Relaxed crystal structures

K4Sr2SnAs4 (P63cm), relaxed in r2SCAN+rVV10:
{"group": "P6_3cm", "cell": {"a": 18.017, "c": 7.649}, "sites": [["K", "6c", 0.1336, 0, 0], ["K", "6c", 0.4714, 0, 0.3285], ["K", "12d", 0.1827, 0.524, 0.0205], ["Sr", "12d", 0.1408, 0.3304, 0.3263], ["Sn", "6c", 0.3321, 0, 0.7082], ["As", "6c", 0.1941, 0, 0.5894], ["As", "6c", 0.3189, 0, 0.0535], ["As", "12d", 0.1442, 0.463, 0.6022]]}

Na4Sr2SnAs4 (P63cm), relaxed in r2SCAN+rVV10:
{"group": "P6_3cm", "cell": {"a": 16.81, "c": 7.536}, "sites": [["Na", "6c", 0.1379, 0, 0], ["Na", "6c", 0.4641, 0, 0.322], ["Na", "12d", 0.1805, 0.5237, -0.0023], ["Sr", "12d", 0.1429, 0.3339, 0.3317], ["Sn", "6c", 0.3401, 0, 0.7074], ["As", "6c", 0.1873, 0, 0.606], ["As", "6c", 0.3244, 0, 0.0566], ["As", "12d", 0.1523, 0.4802, 0.6051]]}

KNa3Sr2SnAs4 (P63cm), relaxed in r2SCAN+rVV10:
{"group": "P6_3cm", "cell": {"a": 16.976, "c": 7.65}, "sites": [["Na", "6c", 0.1386, 0, 0], ["K", "6c", 0.4723, 0, 0.3312], ["Na", "12d", 0.1849, 0.5259, 0.0023], ["Sr", "12d", 0.1423, 0.3329, 0.3354], ["Sn", "6c", 0.3349, 0, 0.7097], ["As", "6c", 0.1857, 0, 0.6052], ["As", "6c", 0.3204, 0, 0.0543], ["As", "12d", 0.1538, 0.4768, 0.6168]]}

K4Ra2SnAs4 (P63cm), relaxed in r2SCAN+rVV10:
{"group": "P6_3cm", "cell": {"a": 18.301, "c": 8.172}, "sites": [["K", "6c", 0.1344, 0, 0], ["K", "6c", 0.4743, 0, 0.3306], ["K", "12d", 0.1844, 0.5254, 0.0094], ["Ra", "12d", 0.1403, 0.3336, 0.3296], ["Sn", "6c", 0.3353, 0, 0.7114], ["As", "6c", 0.1943, 0, 0.611], ["As", "6c", 0.3235, 0, 0.0381], ["As", "12d", 0.1405, 0.4689, 0.6137]]}

K4Ra2PbAs4 (P63cm), relaxed in r2SCAN+rVV10:
{"group": "P6_3cm", "cell": {"a": 18.452, "c": 8.182}, "sites": [["K", "6c", 0.1345, 0, 0], ["K", "6c", 0.4727, 0, 0.3295], ["K", "12d", 0.1838, 0.5248, 0.009], ["Ra", "12d", 0.1413, 0.3328, 0.3311], ["Pb", "6c", 0.3366, 0, 0.7107], ["As", "6c", 0.1922, 0, 0.6078], ["As", "6c", 0.3229, 0, 0.0473], ["As", "12d", 0.1444, 0.4716, 0.6099]]}

RaO (Fm-3m), relaxed in r2SCAN+rVV10:
{"group": "Fm-3m", "cell": {"a": 5.7}, "sites": [["Ra", "4a", 0, 0, 0], ["O", "4b", 0.5, 0.5, 0.5]]}

Na4Ra2SnAs4 (P63cm), relaxed in r2SCAN+rVV10:
{"group": "P6_3cm", "cell": {"a": 17.186, "c": 8.08}, "sites": [["Na", "6c", 0.1382, 0, 0], ["Na", "6c", 0.4723, 0, 0.3076], ["Na", "12d", 0.1785, 0.5255, -0.0089], ["Ra", "12d", 0.1404, 0.3384, 0.336], ["Sn", "6c", 0.3418, 0, 0.713], ["As", "6c", 0.1867, 0, 0.6293], ["As", "6c", 0.3297, 0, 0.0412], ["As", "12d", 0.1485, 0.4848, 0.6233]]}

Na4Ra2SnAs4 (P61), relaxed in r2SCAN+rVV10:
{"group": "P6_1", "cell": {"a": 9.928, "c": 24.066}, "sites": [["Na", "6a", 0.1509, 0.8605, 0.9966], ["Na", "6a", 0.131, 0.2722, 1.0056], ["Na", "6a", 0.7081, 0.8625, 0.998], ["Na", "6a", 0.4739, 0.5302, 0.1113], ["Ra", "6a", 0.4732, 0.9357, 0.1095], ["Ra", "6a", 0.0465, 0.513, 0.1152], ["Sn", "6a", 0.3209, 0.6556, 0.2386], ["As", "6a", 0.3208, 0.6496, 0.0149], ["As", "6a", 0.1778, 0.8092, 0.2093], ["As", "6a", 0.1867, 0.363, 0.2079], ["As", "6a", 0.6236, 0.8029, 0.2064]]}

K4Ra2SnAs4 (P61), relaxed in r2SCAN+rVV10:
{"group": "P6_1", "cell": {"a": 10.566, "c": 24.36}, "sites": [["K", "6a", 0.1545, 0.8596, 0], ["K", "6a", 0.1478, 0.2769, 0.0108], ["K", "6a", 0.7252, 0.8627, -0.0008], ["K", "6a", 0.4877, 0.5323, 0.1107], ["Ra", "6a", 0.4883, 0.947, 0.1079], ["Ra", "6a", 0.0582, 0.5254, 0.1132], ["Sn", "6a", 0.3354, 0.671, 0.2385], ["As", "6a", 0.3368, 0.6601, 0.0147], ["As", "6a", 0.2064, 0.8161, 0.2018], ["As", "6a", 0.2095, 0.399, 0.2039], ["As", "6a", 0.6178, 0.8143, 0.2085]]}

Rb4Ra2SnAs4 (Cc), relaxed in r2SCAN+rVV10:
{"group": "Cc", "cell": {"a": 10.883, "b": 18.714, "c": 8.187, "beta": 92.49}, "sites": [["Rb", "4a", 0, 0.1463, 0.015], ["Rb", "4a", 0.297, 0.4287, 0.0376], ["Rb", "4a", 0.7048, 0.4282, -0.0154], ["Rb", "4a", 0.2188, 0.263, 0.3275], ["Ra", "4a", 0.0082, 0.4745, 0.3322], ["Ra", "4a", 0.7967, 0.2635, 0.3229], ["Sn", "4a", 0.0018, 0.3339, 0.7134], ["As", "4a", 0.9987, 0.3408, 0.0401], ["As", "4a", 0.0083, 0.2005, 0.6121], ["As", "4a", 0.2056, 0.4024, 0.6283], ["As", "4a", 0.8049, 0.4038, 0.5908]]}

Rb4Ra2SnAs4 (Cc), relaxed in r2SCANh:
{"group": "Cc", "cell": {"a": 10.948, "b": 18.803, "c": 8.256, "beta": 92.75}, "sites": [["Rb", "4a", 0, 0.1469, 0.015], ["Rb", "4a", 0.2958, 0.4281, 0.0395], ["Rb", "4a", 0.705, 0.428, -0.0165], ["Rb", "4a", 0.218, 0.2631, 0.3285], ["Ra", "4a", 0.0077, 0.4745, 0.3349], ["Ra", "4a", 0.797, 0.264, 0.3237], ["Sn", "4a", 0.0015, 0.3341, 0.7158], ["As", "4a", 0.997, 0.3415, 0.0401], ["As", "4a", 0.0081, 0.2013, 0.6147], ["As", "4a", 0.2044, 0.4021, 0.6325], ["As", "4a", 0.8061, 0.4036, 0.5923]]}

K4Ra2SnAs4 (P63), relaxed in r2SCAN+rVV10:
{"group": "P6_3", "cell": {"a": 18.301, "c": 8.124}, "sites": [["K", "6c", 0.1455, 0.0036, 0.009], ["K", "6c", 0.1945, 0.5265, 0.0119], ["K", "6c", 0.524, 0.1964, 0.0018], ["K", "6c", 0.1405, 0.3337, 0.3299], ["Ra", "6c", 0.472, -0.0028, 0.3313], ["Ra", "6c", 0.3316, 0.1409, 0.3298], ["Sn", "6c", 0.3339, 0.0033, 0.7131], ["As", "6c", 0.1956, 0.0004, 0.6123], ["As", "6c", 0.3382, 0.0009, 0.0415], ["As", "6c", 0.1365, 0.472, 0.6189], ["As", "6c", 0.473, 0.1383, 0.6065]]}

K4Ra2SnAs4 (Cmc21), relaxed in r2SCAN+rVV10:
{"group": "Cmc2_1", "cell": {"a": 10.5, "b": 18.408, "c": 8.168}, "sites": [["K", "4a", 0, 0.1309, 0], ["K", "8b", 0.2744, 0.4319, 0.0052], ["K", "4a", 0, 0.474, 0.3255], ["Ra", "8b", 0.2114, 0.264, 0.3278], ["Sn", "4a", 0, 0.3352, 0.7084], ["As", "4a", 0, 0.3226, 0.0351], ["As", "4a", 0, 0.194, 0.6068], ["As", "8b", 0.2091, 0.4, 0.611]]}

K4Ra2SnAs4 (Pna21), relaxed in r2SCAN+rVV10:
{"group": "Pna2_1", "cell": {"a": 18.287, "b": 10.57, "c": 8.125}, "sites": [["K", "4a", 0.1451, -0.0062, 0.01], ["K", "4a", 0.43, 0.2944, 0.0197], ["K", "4a", 0.4261, 0.7062, 1.0023], ["K", "4a", 0.264, 0.2112, 0.3323], ["Ra", "4a", 0.4734, 0.0028, 0.3351], ["Ra", "4a", 0.2605, 0.7893, 0.3327], ["Sn", "4a", 0.3327, 0.995, 0.7161], ["As", "4a", 0.338, 0.9992, 0.0445], ["As", "4a", 0.1963, 0.0019, 0.6156], ["As", "4a", 0.4043, 0.2054, 0.6225], ["As", "4a", 0.4029, 0.791, 0.6084]]}

Cs4Ra2SnAs4 (Cc), relaxed in r2SCAN+rVV10:
{"group": "Cc", "cell": {"a": 11.231, "b": 19.172, "c": 8.209, "beta": 94.23}, "sites": [["Cs", "4a", 0, 0.1478, 0.018], ["Cs", "4a", 0.2948, 0.4277, 0.0486], ["Cs", "4a", 0.691, 0.4321, 0.966], ["Cs", "4a", 0.2175, 0.2633, 0.316], ["Ra", "4a", 0.0053, 0.4765, 0.3266], ["Ra", "4a", 0.7996, 0.2666, 0.3084], ["Sn", "4a", 0.0026, 0.335, 0.706], ["As", "4a", 0.9891, 0.3459, 0.0314], ["As", "4a", 0.0091, 0.2048, 0.6061], ["As", "4a", 0.1989, 0.4019, 0.6285], ["As", "4a", 0.8114, 0.4029, 0.5717]]}

K4Ra2SnAs4 (Cc), relaxed in r2SCAN+rVV10:
{"group": "Cc", "cell": {"a": 10.577, "b": 18.277, "c": 8.137, "beta": 91.23}, "sites": [["K", "4a", 0, 0.1455, 0.012], ["K", "4a", 0.299, 0.4294, 0.0307], ["K", "4a", 0.7106, 0.4264, 0.9941], ["K", "4a", 0.2175, 0.2632, 0.3341], ["Ra", "4a", 0.0098, 0.4734, 0.3371], ["Ra", "4a", 0.7961, 0.2618, 0.332], ["Sn", "4a", 0.0003, 0.3328, 0.7181], ["As", "4a", 0.0039, 0.3383, 0.046], ["As", "4a", 0.0082, 0.1963, 0.6176], ["As", "4a", 0.2118, 0.4029, 0.6284], ["As", "4a", 0.7976, 0.4047, 0.6058]]}

K4Ra2SnAs4 (Cc), relaxed in r2SCAN:
{"group": "Cc", "cell": {"a": 10.651, "b": 18.39, "c": 8.2, "beta": 91.38}, "sites": [["K", "4a", 0, 0.146, 0.012], ["K", "4a", 0.2983, 0.4289, 0.0319], ["K", "4a", 0.7118, 0.4258, 0.9935], ["K", "4a", 0.2171, 0.2634, 0.3351], ["Ra", "4a", 0.01, 0.4733, 0.3384], ["Ra", "4a", 0.7965, 0.2619, 0.333], ["Sn", "4a", 0.0006, 0.333, 0.7197], ["As", "4a", 0.0036, 0.3385, 0.0464], ["As", "4a", 0.0083, 0.1969, 0.6192], ["As", "4a", 0.2111, 0.4028, 0.6309], ["As", "4a", 0.799, 0.4045, 0.6062]]}
